Relaxed structures: Im-3m Na(110) on Pbcn V2C(010)

9 cells of Na(110) on 5 of V2C(010), with [1-12] along [201]; the film is strained by +4.8% and −3.6% in the plane and +0.7% along its normal. The learned potential PET-MAD placed the film on the substrate, for up to three pairs of terminations. DFT then relaxed up to 6 Å on each side of the interface, with the rest of the substrate held and the rest of the film rigid, and the same atoms of each slab alone.

The interface (C50Na36V100), relaxed in r2SCAN+rVV10:
186
Lattice="-9.0074 4.997 0 -4.5037 -9.9939 0 0 0 38.4" pbc="T T F"
C -4.503 -8.749 7.258
C -9.006 -3.752 7.258
C -4.503 -3.752 7.258
C -9.006 1.245 7.258
C -4.503 1.245 7.258
V -5.625 -7.2 7.386
V -12.39 -5.298 7.388
V -7.887 -5.298 7.388
V -3.383 -5.298 7.388
V -10.129 -2.203 7.386
V -5.625 -2.203 7.386
V -1.122 -2.203 7.386
V -7.887 -0.301 7.388
V -3.383 -0.301 7.388
V -5.625 2.794 7.386
V -7.78 -7.844 8.598
V -10.233 -4.655 8.599
V -5.729 -4.655 8.599
V -12.284 -2.847 8.598
V -7.78 -2.847 8.598
V -3.277 -2.847 8.598
V -10.233 0.342 8.599
V -5.729 0.342 8.599
V -1.226 0.342 8.599
V -7.78 2.15 8.598
C -9.006 -6.249 8.68
C -4.503 -6.249 8.68
C -9.006 -1.252 8.68
C -4.503 -1.252 8.68
C -9.006 3.745 8.68
C -11.259 -3.751 10.112
C -6.756 -3.751 10.112
C -2.252 -3.751 10.112
C -6.756 1.246 10.112
C -2.252 1.246 10.112
V -5.59 -7.131 10.154
V -12.426 -5.367 10.156
V -7.922 -5.367 10.156
V -3.418 -5.367 10.156
V -10.094 -2.134 10.154
V -5.59 -2.134 10.154
V -1.086 -2.134 10.154
V -7.922 -0.37 10.156
V -3.418 -0.37 10.156
V -5.59 2.862 10.154
V -7.909 -7.872 11.49
C -6.756 -6.249 11.537
V -10.107 -4.624 11.493
V -5.603 -4.624 11.493
V -12.412 -2.875 11.49
V -7.909 -2.875 11.49
V -3.405 -2.875 11.49
C -11.26 -1.252 11.537
C -6.756 -1.252 11.537
C -2.252 -1.252 11.537
V -10.107 0.373 11.493
V -5.603 0.373 11.493
V -1.1 0.373 11.493
V -7.909 2.122 11.49
C -6.756 3.745 11.537
C -4.504 -8.745 12.958
V -5.666 -7.117 13.006
V -12.349 -5.375 13.006
V -7.845 -5.375 13.006
V -3.341 -5.375 13.006
C -9.007 -3.748 12.958
C -4.504 -3.748 12.958
V -10.17 -2.12 13.006
V -5.666 -2.12 13.006
V -1.162 -2.12 13.006
V -7.845 -0.378 13.006
V -3.341 -0.378 13.006
C -9.007 1.249 12.958
C -4.504 1.249 12.958
V -5.666 2.877 13.006
V -7.845 -7.874 14.346
V -10.17 -4.618 14.346
V -5.666 -4.618 14.346
V -12.349 -2.877 14.346
V -7.845 -2.877 14.346
V -3.341 -2.877 14.346
V -10.17 0.379 14.346
V -5.666 0.379 14.346
V -1.162 0.379 14.346
V -7.845 2.12 14.346
C -9.007 -6.246 14.394
C -4.504 -6.246 14.394
C -9.007 -1.249 14.394
C -4.504 -1.249 14.394
C -9.007 3.748 14.394
C -6.756 -8.743 15.824
C -11.257 -3.748 15.825
C -6.76 -3.746 15.822
C -2.249 -3.75 15.822
C -6.758 1.253 15.824
V -5.601 -7.118 15.873
V -12.412 -5.374 15.873
V -7.913 -5.374 15.875
V -3.402 -5.378 15.867
V -10.103 -2.123 15.873
V -5.605 -2.118 15.868
V -1.094 -2.125 15.867
V -7.915 -0.372 15.873
V -3.407 -0.374 15.866
V -5.602 2.88 15.873
V -7.915 -7.868 17.213
C -6.757 -6.247 17.249
V -10.098 -4.618 17.22
V -5.602 -4.625 17.203
V -12.416 -2.875 17.215
V -7.916 -2.872 17.216
V -3.408 -2.876 17.201
C -2.248 -1.251 17.233
C -11.255 -1.249 17.245
C -6.764 -1.242 17.242
V -10.1 0.378 17.215
V -5.603 0.382 17.21
V -1.092 0.376 17.21
V -7.914 2.126 17.218
C -11.257 -6.243 17.251
C -4.502 -8.74 18.698
C -4.517 -3.757 18.669
C -9 -3.743 18.712
V -5.716 -2.149 18.744
V -3.307 -0.348 18.735
C -9.006 1.257 18.709
C -4.505 1.251 18.697
V -5.706 -7.136 18.771
V -12.316 -5.356 18.764
V -7.801 -5.351 18.773
V -3.314 -5.367 18.753
V -10.203 -2.138 18.765
V -1.192 -2.134 18.753
V -7.814 -0.352 18.769
V -5.698 2.865 18.769
V -3.356 -2.826 19.926
V -7.844 -7.814 19.975
V -10.158 -4.702 19.972
V -5.648 -4.677 19.982
V -12.344 -2.801 19.972
V -7.848 -2.784 19.982
V -10.196 0.323 19.964
V -5.666 0.302 19.96
V -1.167 0.315 19.956
V -7.84 2.21 19.98
C -4.503 -6.243 20.144
C -4.485 -1.251 20.053
C -9.026 -1.231 20.144
C -9.026 3.755 20.139
C -8.987 -6.256 20.152
Na -5.532 -7.448 22.222
Na -12.312 -5.213 22.209
Na -7.875 -5.078 22.245
Na -10.097 -2.409 22.239
Na -5.494 -2.137 22.227
Na -1.479 -2.014 22.184
Na -3.45 -5.062 22.251
Na -8.079 0.033 22.254
Na -5.405 2.423 22.276
Na -2.668 1.419 24.98
Na -5.62 -5.154 25.215
Na -12.15 -2.893 25.159
Na -7.978 -2.421 25.193
Na -10.472 0.344 25.171
Na -9.662 -5.608 25.305
Na -3.927 -1.941 25.311
Na -6.501 0.891 25.286
Na -8.993 3.664 25.382
Na -5.04 -8.266 28.23
Na -11.545 -6.046 28.23
Na -7.542 -5.49 28.23
Na -3.538 -4.935 28.23
Na -10.044 -2.714 28.23
Na -6.04 -2.159 28.23
Na -2.037 -1.604 28.23
Na -8.542 0.617 28.23
Na -4.539 1.172 28.23
Na -7.041 -8.54 31.207
Na -9.543 -5.764 31.207
Na -5.54 -5.209 31.207
Na -12.045 -2.988 31.207
Na -8.042 -2.433 31.207
Na -4.038 -1.877 31.207
Na -10.544 0.344 31.207
Na -6.54 0.899 31.207
Na -9.043 3.675 31.207

The strained slab of Im-3m Na(110) alone (Na36), relaxed in r2SCAN+rVV10:
36
Lattice="-9.0074 4.997 0 -4.5037 -9.9939 0 0 0 22.4" pbc="T T F"
Na -11.547 -6.016 6.749
Na -5.046 -8.229 6.765
Na -7.544 -5.458 6.76
Na -3.545 -4.903 6.772
Na -10.053 -2.686 6.754
Na -6.044 -2.13 6.75
Na -2.041 -1.572 6.762
Na -8.552 0.648 6.756
Na -4.54 1.203 6.756
Na -7.054 -8.524 9.702
Na -9.565 -5.749 9.696
Na -5.555 -5.194 9.701
Na -12.047 -2.955 9.698
Na -8.054 -2.409 9.693
Na -4.053 -1.857 9.696
Na -10.545 0.376 9.703
Na -6.549 0.925 9.695
Na -9.036 3.713 9.696
Na -5.049 -8.252 12.673
Na -11.554 -6.031 12.673
Na -7.551 -5.476 12.673
Na -3.547 -4.92 12.673
Na -10.053 -2.699 12.673
Na -6.049 -2.144 12.673
Na -2.046 -1.589 12.673
Na -8.552 0.632 12.673
Na -4.548 1.187 12.673
Na -7.05 -8.525 15.651
Na -9.552 -5.749 15.651
Na -5.549 -5.194 15.651
Na -12.054 -2.973 15.651
Na -8.051 -2.418 15.651
Na -4.048 -1.863 15.651
Na -10.553 0.358 15.651
Na -6.55 0.914 15.651
Na -9.052 3.69 15.651

The interface (C50Na36V100), relaxed in r2SCAN+rVV10:
186
Lattice="-9.0074 4.997 0 -4.5037 -9.9939 0 0 0 38.4" pbc="T T F"
C -9.008 -6.247 7.182
C -4.504 -6.247 7.182
C -9.008 -1.25 7.182
C -4.504 -1.25 7.182
C -9.008 3.747 7.182
V -8.081 -7.892 7.379
V -3.578 -7.892 7.379
V -9.958 -4.618 7.369
V -5.454 -4.618 7.369
V -8.081 -2.895 7.379
V -3.578 -2.895 7.379
V -9.958 0.379 7.369
V -5.454 0.379 7.369
V -0.95 0.379 7.369
V -8.081 2.102 7.379
C -11.261 -3.752 8.607
C -6.757 -3.752 8.607
C -2.253 -3.752 8.607
C -6.757 1.245 8.607
C -2.253 1.245 8.607
V -5.616 -7.109 8.671
V -12.399 -5.395 8.67
V -7.896 -5.395 8.67
V -3.392 -5.395 8.67
V -10.12 -2.112 8.671
V -5.616 -2.112 8.671
V -1.113 -2.112 8.671
V -7.896 -0.398 8.67
V -3.392 -0.398 8.67
V -5.616 2.885 8.671
V -7.896 -7.871 10.05
V -10.12 -4.625 10.049
V -5.616 -4.625 10.049
V -12.399 -2.874 10.05
V -7.896 -2.874 10.05
V -3.392 -2.874 10.05
V -10.12 0.372 10.049
V -5.616 0.372 10.049
V -1.113 0.372 10.049
V -7.896 2.123 10.05
C -6.757 -6.248 10.108
C -11.26 -1.251 10.108
C -6.757 -1.251 10.108
C -2.253 -1.251 10.108
C -6.757 3.746 10.108
C -4.503 -8.746 11.505
C -9.006 -3.749 11.505
C -4.503 -3.749 11.505
C -9.006 1.248 11.505
C -4.503 1.248 11.505
V -5.649 -7.122 11.56
V -12.365 -5.371 11.562
V -7.861 -5.371 11.562
V -3.357 -5.371 11.562
V -10.153 -2.125 11.56
V -5.649 -2.125 11.56
V -1.145 -2.125 11.56
V -7.861 -0.374 11.562
V -3.357 -0.374 11.562
V -5.649 2.872 11.56
V -7.845 -7.874 12.895
C -9.007 -6.246 12.943
C -4.504 -6.246 12.943
V -10.17 -4.618 12.895
V -5.666 -4.618 12.895
V -12.349 -2.877 12.895
V -7.845 -2.877 12.895
V -3.341 -2.877 12.895
C -9.007 -1.249 12.943
C -4.504 -1.249 12.943
V -10.17 0.379 12.895
V -5.666 0.379 12.895
V -1.162 0.379 12.895
V -7.845 2.12 12.895
C -9.007 3.748 12.943
V -5.593 -7.117 14.423
V -12.422 -5.375 14.423
V -7.918 -5.375 14.423
V -3.414 -5.375 14.423
C -11.259 -3.748 14.375
C -6.756 -3.748 14.375
C -2.252 -3.748 14.375
V -10.097 -2.12 14.423
V -5.593 -2.12 14.423
V -1.09 -2.12 14.423
V -7.918 -0.378 14.423
V -3.414 -0.378 14.423
C -6.756 1.249 14.375
C -2.252 1.249 14.375
V -5.593 2.877 14.423
V -7.914 -7.875 15.761
C -6.755 -6.25 15.803
V -10.105 -4.624 15.755
V -5.601 -4.62 15.767
V -12.417 -2.873 15.766
V -7.914 -2.871 15.754
V -3.405 -2.875 15.766
C -11.261 -1.246 15.805
C -6.755 -1.249 15.804
C -2.25 -1.249 15.808
V -10.1 0.378 15.762
V -5.597 0.374 15.762
V -1.096 0.377 15.765
V -7.914 2.125 15.761
C -6.758 3.748 15.804
C -4.508 -8.74 17.228
C -9.017 -3.749 17.211
C -4.5 -3.749 17.224
C -4.505 1.239 17.226
C -9.003 1.259 17.226
V -5.65 -7.097 17.287
V -12.371 -5.387 17.278
V -7.881 -5.393 17.257
V -3.358 -5.394 17.288
V -10.143 -2.1 17.266
V -5.647 -2.103 17.281
V -1.133 -2.098 17.283
V -7.867 -0.382 17.269
V -3.361 -0.398 17.284
V -5.649 2.877 17.268
V -7.859 -7.889 18.633
V -10.166 -4.612 18.622
V -5.644 -4.605 18.636
V -12.37 -2.881 18.641
V -7.863 -2.889 18.606
V -3.358 -2.891 18.647
V -10.149 0.396 18.634
V -5.651 0.38 18.646
V -1.145 0.394 18.644
V -7.85 2.117 18.645
C -9.023 -6.256 18.694
C -4.508 -6.245 18.738
C -4.504 -1.255 18.732
C -8.994 -1.244 18.711
C -8.995 3.759 18.732
V -7.71 -5.397 19.91
V -10.323 -2.093 19.926
V -7.68 -0.393 19.947
V -5.812 -7.107 19.982
V -12.197 -5.367 19.978
V -3.216 -5.358 19.975
V -5.79 -2.155 19.963
V -1.286 -2.113 19.961
V -3.205 -0.384 19.971
V -5.796 2.889 19.962
C -6.809 -3.742 20.119
C -2.222 -3.753 20.169
C -11.254 -3.729 20.165
C -6.753 1.252 20.188
C -2.258 1.251 20.177
Na -9.828 -4.496 22.124
Na -7.93 -7.611 22.245
Na -3.453 -7.575 22.222
Na -5.639 0.025 22.242
Na -10.002 0.063 22.217
Na -5.986 -4.615 22.336
Na -3.308 -2.706 22.251
Na -1.158 0.093 22.267
Na -7.755 2.474 22.311
Na -7.174 -1.211 25.02
Na -5.882 -7.249 25.206
Na -12.424 -4.993 25.203
Na -3.143 -0.48 25.215
Na -10.929 -1.67 25.288
Na -9.587 1.812 25.349
Na -5.553 2.23 25.291
Na -8.416 -4.587 25.36
Na -4.431 -3.921 25.434
Na -7.998 -7.482 28.246
Na -3.995 -6.927 28.246
Na -10.5 -4.706 28.246
Na -6.497 -4.151 28.246
Na -2.494 -3.595 28.246
Na -8.999 -1.374 28.246
Na -4.996 -0.819 28.246
Na -0.993 -0.264 28.246
Na -7.498 1.957 28.246
Na -5.996 -7.2 31.223
Na -12.502 -4.979 31.223
Na -8.498 -4.424 31.223
Na -4.495 -3.869 31.223
Na -11.001 -1.648 31.223
Na -6.997 -1.093 31.223
Na -2.994 -0.538 31.223
Na -9.499 1.683 31.223
Na -5.496 2.238 31.223
